Relaxed structures from a DFT study of P on Re's site at the I2 stacking fault on (0001) in Re (P63/mmc)

They can include metastable forms and reference structures, such as a clean host or a free molecule. Learned potentials proposed many of the starting structures, and made any amorphous part.

A guest at one site (PRe143), relaxed in r2SCAN:
144
Lattice="8.2762 -4.7783 0 0 9.5565 0 -1.3794 -0.7964 26.7764" pbc="T T T"
Re 6.897 -3.981 2.213
Re 2.759 -1.593 2.216
Re 4.137 0.797 2.213
Re 6.896 0.796 2.217
Re -0.001 3.186 2.216
Re 2.758 3.184 2.213
Re 4.138 5.574 2.217
Re 0.001 7.964 2.213
Re 5.517 -1.594 2.259
Re 1.379 0.796 2.27
Re 5.518 3.186 2.261
Re 1.379 5.575 2.259
Re 4.132 -2.388 4.457
Re 6.904 -2.39 4.455
Re -0.003 -0.002 4.456
Re 2.769 -0.001 4.456
Re 5.519 0.01 4.453
Re 1.384 2.398 4.456
Re 4.139 2.389 4.456
Re 6.91 2.39 4.455
Re -0.002 4.772 4.457
Re 2.768 4.774 4.453
Re 5.525 4.789 4.455
Re 1.382 7.174 4.455
Re 1.378 0.796 6.644
Re 6.899 -3.987 6.733
Re 2.765 -1.59 6.729
Re 5.526 -1.597 6.659
Re 4.137 0.789 6.728
Re 6.896 0.798 6.698
Re 0.006 3.189 6.729
Re 2.752 3.188 6.728
Re 5.51 3.181 6.658
Re 1.379 5.584 6.659
Re 4.139 5.573 6.698
Re -0.003 7.968 6.733
Re 4.153 -2.391 8.907
Re 6.898 -2.388 8.918
Re 0.016 0.009 8.902
Re 2.752 0.006 8.888
Re 5.529 -0.009 8.909
Re 1.381 2.38 8.888
Re 4.142 2.391 8.913
Re 6.886 2.389 8.908
Re 0.006 4.792 8.907
Re 2.757 4.792 8.909
Re 5.512 4.769 8.908
Re 1.381 7.168 8.918
Re 6.85 -3.985 11.141
Re 2.773 -1.627 11.142
Re 4.171 0.796 11.14
Re -0.023 3.215 11.142
Re 2.775 3.214 11.14
Re -0.026 7.925 11.141
Re 5.516 -1.593 11.18
P 1.397 0.807 11.159
Re 6.897 0.793 11.153
Re 5.509 3.18 11.181
Re 1.378 5.573 11.18
Re 4.135 5.576 11.153
Re 5.502 -3.183 13.382
Re 1.377 -0.819 13.407
Re 4.125 -0.788 13.369
Re 6.888 -0.789 13.381
Re -0.021 1.602 13.407
Re 2.786 1.609 13.43
Re 5.533 1.593 13.379
Re 1.38 3.966 13.369
Re 4.146 3.995 13.379
Re 6.908 3.988 13.37
Re -0.006 6.357 13.382
Re 2.761 6.36 13.381
Re 4.135 -2.39 15.609
Re 6.902 -2.398 15.6
Re -0.003 -0.002 15.612
Re 2.752 -0.003 15.623
Re 5.511 -0.006 15.618
Re 1.373 2.385 15.623
Re 4.127 2.382 15.596
Re 6.89 2.388 15.62
Re -0.002 4.777 15.609
Re 2.75 4.776 15.618
Re 5.513 4.773 15.62
Re 1.374 7.176 15.6
Re 5.515 -3.185 17.848
Re 1.377 -0.798 17.846
Re 6.899 -0.795 17.846
Re -0.003 1.592 17.846
Re 2.759 1.593 17.843
Re -0.001 6.369 17.848
Re 2.76 6.372 17.846
Re 4.141 -0.8 17.854
Re 5.515 1.593 17.85
Re 1.378 3.986 17.854
Re 4.137 3.98 17.85
Re 6.894 3.981 17.85
Re 4.134 -2.391 20.085
Re 6.893 -2.39 20.07
Re -0.003 -0.002 20.086
Re 2.756 -0.001 20.063
Re 5.515 -0.002 20.066
Re 1.377 2.387 20.063
Re 4.138 2.389 20.091
Re 6.895 2.387 20.065
Re -0.004 4.776 20.085
Re 2.755 4.777 20.066
Re 5.515 4.778 20.065
Re 1.377 7.164 20.07
Re 5.521 -3.185 22.308
Re 1.385 -0.796 22.312
Re 4.141 -0.792 22.308
Re 6.896 -0.797 22.311
Re 0.003 1.597 22.312
Re 2.758 1.592 22.313
Re 5.523 1.593 22.309
Re 1.385 3.982 22.308
Re 4.141 3.987 22.309
Re 6.896 3.982 22.311
Re 0.002 6.374 22.308
Re 2.758 6.371 22.311
Re 4.137 -2.39 24.52
Re 6.895 -2.39 24.549
Re -0.001 -0.001 24.516
Re 5.515 -0.001 24.549
Re 4.137 2.389 24.517
Re -0.002 4.778 24.52
Re 2.756 4.776 24.549
Re 1.378 7.167 24.549
Re 2.757 -0.001 24.553
Re 1.377 2.388 24.553
Re 6.896 2.388 24.552
Re 5.515 4.778 24.552
Re 2.767 -3.18 26.77
Re 5.517 -3.181 26.773
Re -1.37 -0.791 26.767
Re 1.379 -0.792 26.769
Re 4.144 -0.799 26.773
Re 0.004 1.59 26.769
Re 2.767 1.598 26.77
Re 5.517 1.597 26.772
Re -1.371 3.986 26.77
Re 1.38 3.988 26.773
Re 4.142 3.979 26.772
Re 0.004 6.368 26.773

A guest at one site (PRe143), relaxed in r2SCAN:
144
Lattice="8.2762 -4.7783 0 0 9.5565 0 -1.3794 -0.7964 26.7764" pbc="T T T"
Re 4.141 -2.389 0.029
Re 0.002 0.001 0.041
Re 4.137 2.389 0.03
Re 0.001 4.78 0.029
Re 6.886 -3.978 2.23
Re 2.754 -1.592 2.23
Re 5.523 -1.591 2.232
Re 1.387 0.801 2.228
Re 4.135 0.787 2.232
Re 6.889 0.8 2.231
Re -0.002 3.181 2.23
Re 2.749 3.187 2.232
Re 5.519 3.186 2.229
Re 1.383 5.579 2.232
Re 4.138 5.566 2.231
Re -0.002 7.953 2.23
Re 4.128 -2.381 4.434
Re 0.001 0.001 4.36
Re 4.151 2.397 4.436
Re 0.002 4.765 4.434
Re 6.893 -2.393 4.495
Re 2.758 0.008 4.496
Re 5.519 0.002 4.47
Re 1.386 2.384 4.496
Re 6.906 2.389 4.495
Re 2.761 4.779 4.47
Re 5.522 4.786 4.495
Re 1.374 7.166 4.495
Re 6.91 -3.987 6.666
Re 2.77 -1.598 6.7
Re 5.516 -1.592 6.696
Re 1.369 0.79 6.669
Re 4.14 0.798 6.695
Re 6.899 0.796 6.695
Re 0.001 3.198 6.7
Re 2.761 3.186 6.695
Re 5.508 3.18 6.7
Re 1.379 5.573 6.696
Re 4.139 5.577 6.695
Re 0.002 7.977 6.666
Re 4.131 -2.38 8.919
Re 6.885 -2.389 8.897
P -0.003 -0.002 8.91
Re 2.767 0.016 8.898
Re 5.522 0.002 8.908
Re 1.397 2.388 8.898
Re 4.153 2.398 8.917
Re 6.91 2.38 8.897
Re 0.004 4.768 8.919
Re 2.763 4.781 8.908
Re 5.516 4.794 8.897
Re 1.374 7.157 8.897
Re 6.892 0.792 11.15
Re 4.132 5.573 11.15
Re 6.878 -3.969 11.184
Re 2.754 -1.588 11.153
Re 5.517 -1.587 11.151
Re 1.401 0.809 11.183
Re 4.147 0.793 11.15
Re 0.002 3.179 11.153
Re 2.761 3.195 11.15
Re 5.522 3.188 11.153
Re 1.384 5.571 11.151
Re 0.001 7.941 11.184
Re 2.753 1.589 13.343
Re 5.525 -3.19 13.355
Re 1.391 -0.802 13.391
Re 4.141 -0.802 13.367
Re 6.903 -0.792 13.356
Re 0.001 1.606 13.391
Re 5.512 1.595 13.368
Re 1.376 3.987 13.367
Re 4.138 3.976 13.368
Re 6.888 3.977 13.374
Re 0 6.38 13.355
Re 2.766 6.374 13.356
Re 4.136 -2.392 15.635
Re 6.894 -2.388 15.624
Re -0.002 -0.001 15.631
Re 2.757 0.003 15.622
Re 5.518 -0.001 15.63
Re 1.381 2.386 15.622
Re 4.134 2.387 15.635
Re 6.898 2.391 15.622
Re -0.003 4.777 15.635
Re 2.758 4.779 15.63
Re 5.519 4.778 15.622
Re 1.379 7.165 15.624
Re 5.519 -3.187 17.832
Re 1.38 -0.797 17.828
Re 4.14 -0.797 17.831
Re 0 1.594 17.828
Re 5.516 1.593 17.828
Re 1.38 3.984 17.831
Re 4.137 3.981 17.828
Re 0 6.373 17.832
Re 6.898 -0.796 17.853
Re 2.756 1.591 17.859
Re 6.896 3.982 17.855
Re 2.76 6.372 17.853
Re 4.138 -2.389 20.081
Re 6.894 -2.395 20.083
Re 0.001 0 20.077
Re 2.755 -0.006 20.083
Re 5.511 0.001 20.083
Re 1.372 2.389 20.083
Re 4.14 2.39 20.08
Re 6.894 2.384 20.084
Re 0 4.778 20.081
Re 2.756 4.773 20.083
Re 5.512 4.778 20.084
Re 1.373 7.168 20.083
Re 5.518 -3.186 22.318
Re 1.379 -0.795 22.323
Re 4.139 -0.797 22.316
Re 6.897 -0.797 22.283
Re 0.001 1.592 22.323
Re 2.759 1.593 22.281
Re 5.517 1.593 22.32
Re 1.379 3.983 22.316
Re 4.138 3.982 22.32
Re 6.897 3.982 22.276
Re 0 6.372 22.318
Re 2.758 6.372 22.283
Re 4.129 -2.395 24.546
Re 6.893 -2.385 24.546
Re -0.008 -0.005 24.547
Re 2.756 0.003 24.544
Re 5.518 -0.006 24.544
Re 1.381 2.385 24.544
Re 4.129 2.384 24.549
Re 6.893 2.392 24.543
Re -0.009 4.773 24.546
Re 2.754 4.781 24.544
Re 5.518 4.773 24.543
Re 1.381 7.162 24.546
Re 5.52 -3.184 26.754
Re 1.382 -0.797 26.752
Re 4.14 -0.795 26.765
Re 0.001 1.595 26.752
Re 5.517 1.594 26.752
Re 1.381 3.983 26.765
Re 4.139 3.981 26.752
Re 0.003 6.372 26.754

A guest at one site (PRe143), relaxed in r2SCAN:
144
Lattice="8.2762 -4.7783 0 0 9.5565 0 -1.3794 -0.7964 26.7764" pbc="T T T"
Re 8.272 -0.004 -0.002
Re 4.137 2.389 -0.003
Re 8.273 4.776 -0.002
Re 4.132 7.166 -0.002
Re 5.525 -1.6 2.218
Re 1.376 0.794 2.153
Re 6.894 0.795 2.247
Re 5.504 3.178 2.217
Re 1.377 5.585 2.218
Re 4.135 5.573 2.247
Re 6.896 -3.992 2.27
Re 2.761 -1.588 2.269
Re 4.133 0.787 2.269
Re 0.005 3.185 2.269
Re 2.748 3.185 2.269
Re -0.009 7.968 2.27
Re 0.008 0.004 4.436
Re 2.75 0.006 4.436
Re 1.38 2.379 4.436
Re 4.144 -2.392 4.456
Re 6.89 -2.385 4.467
Re 5.523 -0.003 4.458
Re 4.146 2.394 4.467
Re 6.892 2.386 4.456
Re 0 4.784 4.456
Re 2.759 4.785 4.458
Re 5.512 4.776 4.456
Re 1.38 7.16 4.467
Re 6.884 -4 6.687
Re 2.779 -1.596 6.687
Re 5.532 -1.604 6.701
P 1.383 0.799 6.663
Re 4.149 0.778 6.687
Re 6.895 0.795 6.691
Re 0.007 3.204 6.687
Re 2.748 3.204 6.687
Re 5.499 3.175 6.702
Re 1.377 5.593 6.701
Re 4.136 5.574 6.691
Re -0.023 7.961 6.687
Re 4.139 -2.389 8.903
Re 6.894 -2.385 8.901
Re 0.013 0.007 8.914
Re 2.751 0.008 8.918
Re 5.521 0.003 8.904
Re 1.382 2.378 8.918
Re 4.147 2.394 8.902
Re 6.9 2.389 8.903
Re 0.001 4.779 8.903
Re 2.763 4.78 8.904
Re 5.519 4.781 8.903
Re 1.382 7.163 8.901
Re 6.906 -3.993 11.121
Re 2.763 -1.578 11.122
Re 4.128 0.786 11.123
Re 6.897 0.797 11.148
Re 0.015 3.182 11.122
Re 2.744 3.182 11.123
Re 4.139 5.575 11.148
Re -0.005 7.977 11.121
Re 5.536 -1.603 11.157
Re 1.38 0.797 11.219
Re 5.5 3.175 11.157
Re 1.38 5.595 11.157
Re 5.517 -3.188 13.378
Re 1.378 -0.805 13.375
Re 4.14 -0.798 13.371
Re 6.899 -0.795 13.376
Re -0.008 1.596 13.375
Re 2.767 1.597 13.378
Re 5.517 1.59 13.377
Re 1.379 3.984 13.371
Re 4.136 3.983 13.377
Re 6.895 3.981 13.37
Re -0.002 6.372 13.378
Re 2.761 6.372 13.376
Re 4.136 -2.39 15.627
Re 6.891 -2.387 15.623
Re -0.001 0 15.624
Re 2.756 0 15.613
Re 5.514 -0.003 15.618
Re 1.378 2.387 15.613
Re 4.14 2.39 15.634
Re 6.895 2.389 15.617
Re -0.002 4.777 15.627
Re 2.755 4.777 15.618
Re 5.516 4.777 15.617
Re 1.378 7.162 15.623
Re 5.521 -3.186 17.842
Re 1.382 -0.796 17.843
Re 4.14 -0.793 17.844
Re 6.899 -0.796 17.845
Re 0.002 1.595 17.843
Re 2.759 1.593 17.845
Re 5.521 1.592 17.842
Re 1.383 3.982 17.844
Re 4.14 3.985 17.842
Re 6.897 3.982 17.847
Re 0.001 6.374 17.842
Re 2.76 6.373 17.845
Re 4.139 -2.39 20.067
Re 6.897 -2.391 20.088
Re 0 0 20.06
Re 2.758 -0.001 20.09
Re 5.516 -0.002 20.085
Re 1.378 2.389 20.09
Re 4.137 2.388 20.065
Re 6.895 2.388 20.09
Re 0 4.78 20.067
Re 2.756 4.778 20.085
Re 5.516 4.777 20.09
Re 1.378 7.168 20.088
Re 5.517 -3.182 22.313
Re 1.379 -0.792 22.308
Re 4.142 -0.798 22.31
Re 6.904 -0.793 22.309
Re 0.004 1.59 22.308
Re 2.765 1.596 22.308
Re 5.516 1.595 22.31
Re 1.38 3.986 22.31
Re 4.14 3.979 22.31
Re 6.903 3.985 22.305
Re 0.003 6.369 22.313
Re 2.765 6.375 22.309
Re 6.893 -2.391 24.534
Re 2.757 0 24.534
Re 5.515 -0.002 24.541
Re 1.379 2.387 24.534
Re 6.895 2.387 24.533
Re 2.755 4.777 24.541
Re 5.515 4.777 24.533
Re 1.376 7.165 24.534
Re 4.135 -2.391 24.574
Re -0.003 -0.002 24.584
Re 4.136 2.388 24.574
Re -0.003 4.776 24.574
Re 5.521 -3.186 26.77
Re 1.388 -0.798 26.773
Re 4.139 -0.788 26.771
Re 0.003 1.601 26.773
Re 5.526 1.592 26.771
Re 1.387 3.979 26.771
Re 4.142 3.99 26.771
Re 0.001 6.375 26.77

A guest at one site (PRe143), relaxed in r2SCAN:
144
Lattice="8.2762 -4.7783 0 0 9.5565 0 -1.3794 -0.7964 26.7764" pbc="T T T"
Re 6.894 -2.385 0.006
Re 5.523 -0.001 -0.003
Re 4.145 2.393 0.004
Re 2.761 4.784 -0.003
Re 1.382 7.163 0.006
Re 6.883 -4.005 2.229
Re 2.778 -1.593 2.23
Re 5.532 -1.603 2.226
P 1.397 0.806 2.205
Re 4.145 0.774 2.23
Re 6.896 0.793 2.229
Re 0.01 3.202 2.23
Re 2.743 3.202 2.23
Re 5.496 3.173 2.227
Re 1.377 5.592 2.226
Re 4.135 5.575 2.229
Re -0.027 7.964 2.229
Re 6.892 -2.385 4.444
Re 5.521 0 4.449
Re 4.149 2.395 4.446
Re 6.896 2.388 4.45
Re 2.76 4.782 4.449
Re 5.516 4.778 4.45
Re 1.381 7.161 4.444
Re 4.142 -2.39 4.45
Re 0.014 0.008 4.462
Re 2.746 0.01 4.468
Re 1.382 2.373 4.468
Re 0.002 4.782 4.45
Re 6.898 -3.994 6.648
Re 2.765 -1.587 6.649
Re 0.008 3.188 6.649
Re -0.01 7.971 6.648
Re 5.53 -1.601 6.696
Re 4.134 0.785 6.651
Re 6.897 0.796 6.674
Re 2.747 3.188 6.651
Re 5.502 3.176 6.696
Re 1.379 5.59 6.696
Re 4.138 5.575 6.674
Re 1.378 0.796 6.775
Re 4.134 -2.39 8.904
Re 6.901 -2.389 8.903
Re -0.004 -0.002 8.906
Re 2.767 -0.002 8.906
Re 5.517 0.007 8.904
Re 1.381 2.397 8.906
Re 4.14 2.39 8.904
Re 6.906 2.389 8.904
Re -0.002 4.775 8.904
Re 2.765 4.774 8.904
Re 5.522 4.787 8.904
Re 1.382 7.171 8.903
Re 5.517 -1.592 11.131
Re 1.38 0.797 11.124
Re 5.518 3.186 11.132
Re 1.38 5.574 11.131
Re 6.895 -3.983 11.164
Re 2.759 -1.594 11.166
Re 4.14 0.798 11.164
Re 6.897 0.795 11.154
Re -0.001 3.186 11.166
Re 2.761 3.186 11.164
Re 4.137 5.575 11.154
Re -0.002 7.962 11.164
Re 5.516 -3.183 13.371
Re 1.379 -0.794 13.376
Re 4.141 -0.796 13.376
Re 6.895 -0.799 13.375
Re 0.002 1.591 13.376
Re 2.759 1.593 13.378
Re 5.52 1.595 13.373
Re 1.381 3.984 13.376
Re 4.141 3.983 13.373
Re 6.893 3.98 13.379
Re 0.002 6.369 13.371
Re 2.756 6.371 13.375
Re 4.137 -2.391 15.624
Re 6.897 -2.391 15.632
Re -0.002 -0.001 15.619
Re 2.758 -0.003 15.634
Re 5.516 0 15.631
Re 1.377 2.39 15.634
Re 4.135 2.387 15.622
Re 6.896 2.387 15.634
Re -0.002 4.778 15.624
Re 2.758 4.777 15.631
Re 5.515 4.778 15.634
Re 1.378 7.169 15.632
Re 5.518 -3.183 17.849
Re 1.379 -0.792 17.844
Re 4.142 -0.798 17.846
Re 6.9 -0.794 17.843
Re 0.003 1.591 17.844
Re 2.762 1.595 17.845
Re 5.517 1.594 17.846
Re 1.38 3.986 17.846
Re 4.139 3.981 17.846
Re 6.898 3.983 17.84
Re 0.003 6.37 17.849
Re 2.762 6.373 17.843
Re 4.135 -2.39 20.104
Re 6.894 -2.391 20.078
Re -0.001 -0.001 20.116
Re 2.758 0.001 20.077
Re 5.517 -0.001 20.085
Re 1.38 2.389 20.077
Re 4.136 2.388 20.104
Re 6.896 2.389 20.078
Re -0.003 4.777 20.104
Re 2.757 4.778 20.085
Re 5.516 4.778 20.078
Re 1.377 7.166 20.078
Re 5.52 -3.185 22.307
Re 1.386 -0.797 22.311
Re 4.138 -0.79 22.31
Re 6.894 -0.8 22.314
Re 0.003 1.598 22.311
Re 2.76 1.594 22.311
Re 5.525 1.592 22.31
Re 1.385 3.979 22.31
Re 4.142 3.989 22.31
Re 6.894 3.98 22.314
Re 0.002 6.373 22.307
Re 2.754 6.371 22.314
Re 4.146 -2.397 24.541
Re -0.002 -0.001 24.478
Re 4.123 2.38 24.542
Re -0.003 4.789 24.541
Re 6.901 -2.391 24.58
Re 2.753 -0.01 24.58
Re 5.515 -0.002 24.557
Re 1.368 2.389 24.58
Re 6.887 2.395 24.582
Re 2.756 4.777 24.557
Re 5.517 4.767 24.582
Re 1.38 7.172 24.58
Re 2.763 -3.188 26.771
Re -1.373 -0.792 26.756
Re 1.373 -0.79 26.751
Re 0.002 1.584 26.751
Re 5.516 1.589 26.773
Re -1.38 3.986 26.771
Re 4.134 3.982 26.773

A guest at one site (PRe143), relaxed in r2SCAN:
144
Lattice="8.2762 -4.7783 0 0 9.5565 0 -1.3794 -0.7964 26.7764" pbc="T T T"
Re 4.126 -2.378 -0.002
Re 4.16 2.402 -0.002
Re 0.003 4.763 -0.002
P 8.256 4.766 0.02
Re 6.903 -3.987 2.248
Re 2.761 -1.596 2.213
Re 5.514 -1.589 2.225
Re 1.374 0.793 2.242
Re 4.143 0.796 2.223
Re 6.896 0.792 2.223
Re -0.002 3.189 2.213
Re 2.76 3.19 2.223
Re 5.511 3.182 2.217
Re 1.381 5.57 2.225
Re 4.134 5.576 2.223
Re -0.001 7.972 2.248
Re 6.895 -2.394 4.42
Re 2.758 0.011 4.418
Re 5.52 0.001 4.442
Re 1.388 2.383 4.418
Re 6.907 2.389 4.421
Re 2.761 4.78 4.442
Re 5.522 4.788 4.421
Re 1.374 7.168 4.42
Re 4.129 -2.382 4.452
Re 0 0 4.512
Re 4.152 2.397 4.451
Re 0.002 4.767 4.452
Re 6.894 -3.98 6.687
Re 2.759 -1.593 6.691
Re 5.522 -1.592 6.685
Re 1.382 0.798 6.684
Re 4.136 0.791 6.687
Re 6.894 0.8 6.687
Re 0 3.186 6.691
Re 2.753 3.187 6.687
Re 5.516 3.185 6.689
Re 1.382 5.578 6.685
Re 4.14 5.57 6.687
Re 0 7.96 6.687
Re 4.14 -2.388 8.89
Re 6.899 -2.386 8.907
Re 0.001 0.001 8.882
Re 2.761 0.001 8.907
Re 5.519 0.001 8.902
Re 1.381 2.39 8.907
Re 4.139 2.39 8.89
Re 6.897 2.391 8.907
Re 0.002 4.779 8.89
Re 2.76 4.78 8.902
Re 5.519 4.777 8.907
Re 1.383 7.168 8.907
Re 6.897 -3.981 11.159
Re 2.76 -1.591 11.154
Re 5.516 -1.595 11.158
Re 1.379 0.796 11.161
Re 4.139 0.795 11.157
Re 6.896 0.797 11.158
Re 0.002 3.186 11.154
Re 2.758 3.187 11.157
Re 5.513 3.183 11.154
Re 1.377 5.575 11.158
Re 4.139 5.574 11.158
Re 0.001 7.964 11.159
Re 5.519 -3.189 13.385
Re 1.38 -0.796 13.386
Re 4.138 -0.797 13.382
Re 6.896 -0.798 13.364
Re 0.001 1.593 13.386
Re 2.759 1.593 13.366
Re 5.517 1.592 13.384
Re 1.378 3.982 13.382
Re 4.137 3.982 13.384
Re 6.893 3.98 13.357
Re -0.002 6.374 13.385
Re 2.757 6.371 13.364
Re 4.133 -2.393 15.629
Re 6.893 -2.387 15.629
Re -0.005 -0.003 15.627
Re 2.756 0.002 15.628
Re 5.517 -0.004 15.629
Re 1.38 2.386 15.628
Re 4.131 2.385 15.63
Re 6.894 2.392 15.626
Re -0.006 4.775 15.629
Re 2.756 4.78 15.629
Re 5.518 4.774 15.626
Re 1.379 7.163 15.629
Re 5.52 -3.184 17.834
Re 1.381 -0.796 17.834
Re 4.139 -0.796 17.845
Re 0.001 1.594 17.834
Re 5.517 1.593 17.835
Re 1.38 3.983 17.845
Re 4.138 3.981 17.835
Re 0.002 6.372 17.834
Re 6.897 -0.796 17.876
Re 2.759 1.593 17.874
Re 6.896 3.982 17.889
Re 2.759 6.371 17.876
Re 4.144 -2.388 20.085
Re 6.894 -2.394 20.085
Re 0.007 0.004 20.085
Re 2.754 -0.009 20.084
Re 5.51 0.005 20.083
Re 1.369 2.39 20.084
Re 4.139 2.39 20.086
Re 6.895 2.381 20.084
Re 0.004 4.783 20.085
Re 2.759 4.77 20.083
Re 5.51 4.78 20.084
Re 1.374 7.168 20.085
Re 6.897 3.982 22.221
Re 4.14 -0.796 22.326
Re 6.898 -0.81 22.295
Re 2.774 1.601 22.296
Re 5.529 1.591 22.349
Re 1.381 3.983 22.326
Re 4.143 3.993 22.349
Re 2.747 6.379 22.295
Re 5.514 -3.19 22.351
Re 1.378 -0.785 22.352
Re 0.009 1.586 22.352
Re -0.006 6.37 22.351
Re 4.133 -2.389 24.545
Re -0.014 -0.008 24.537
Re 2.76 0 24.547
Re 5.516 -0.004 24.548
Re 1.38 2.39 24.547
Re 4.127 2.382 24.55
Re 6.894 2.404 24.529
Re -0.002 4.774 24.545
Re 2.755 4.779 24.548
Re 5.529 4.769 24.529
Re 6.894 -2.382 24.554
Re 1.384 7.162 24.554
Re 5.499 -3.185 26.764
Re 1.393 -0.772 26.765
Re 4.142 -0.797 26.766
Re 0.028 1.593 26.765
Re 5.534 1.577 26.764
Re 1.381 3.986 26.766
Re 4.133 4.004 26.764
Re -0.008 6.355 26.764
